Relaxed crystal structures

NiAsO3 (P1), relaxed in r2SCAN+U:
{"group": "P1", "cell": {"a": 5.443, "b": 5.393, "c": 5.34, "alpha": 57.47, "beta": 58.17, "gamma": 57.09}, "sites": [["Ni", "1a", 0.35, 0.35, 0.35], ["Ni", "1a", 0.646, 0.6382, 0.6257], ["As", "1a", 0.1708, 0.1384, 0.1353], ["As", "1a", 0.8968, 0.8137, 0.8329], ["O", "1a", 0.4996, 0.956, 0.2643], ["O", "1a", 0.2797, 0.5069, 0.9073], ["O", "1a", 0.9636, 0.2873, 0.4621], ["O", "1a", 0.3927, 0.0339, 0.7905], ["O", "1a", 0.8112, 0.424, 0.0114], ["O", "1a", 0.0501, 0.7904, 0.4065]]}
